Relaxed surfaces of TaS2Tl2In (R3m)

Miller indices refer to the conventional cell with roughly a = 3.3 Å, c = 44.2 Å. A slab's termination, or an adsorbate's site, needn't be the most stable one. Unless it was free, the lattice is the bulk crystal's, which may come from another functional.

A (0001) slab (1 In, 2 S, 1 Ta and 2 Tl atoms), relaxed in r2SCAN+rVV10 with the first atom held:
6
Lattice="3.3357 0 0 -1.6678 2.8888 0 0 0 26.6708" pbc="T T F"
Tl 0 0 13.439
S 0 0 7.387
Ta 1.668 0.963 8.922
S 0 0 10.472
In 1.668 0.963 16.335
Tl 0 1.926 19.091

A (0001) slab (1 In, 2 S, 1 Ta and 2 Tl atoms), relaxed in r2SCAN+rVV10 with the first 2 atoms held:
6
Lattice="3.3357 0 0 -1.6678 2.8888 0 0 0 26.6925" pbc="T T F"
S 1.668 0.963 13.253
Ta 0 1.926 14.793
In 0 0 7.393
Tl 1.668 0.963 10.355
S 1.668 0.963 16.342
Tl 1.668 0.963 19.17
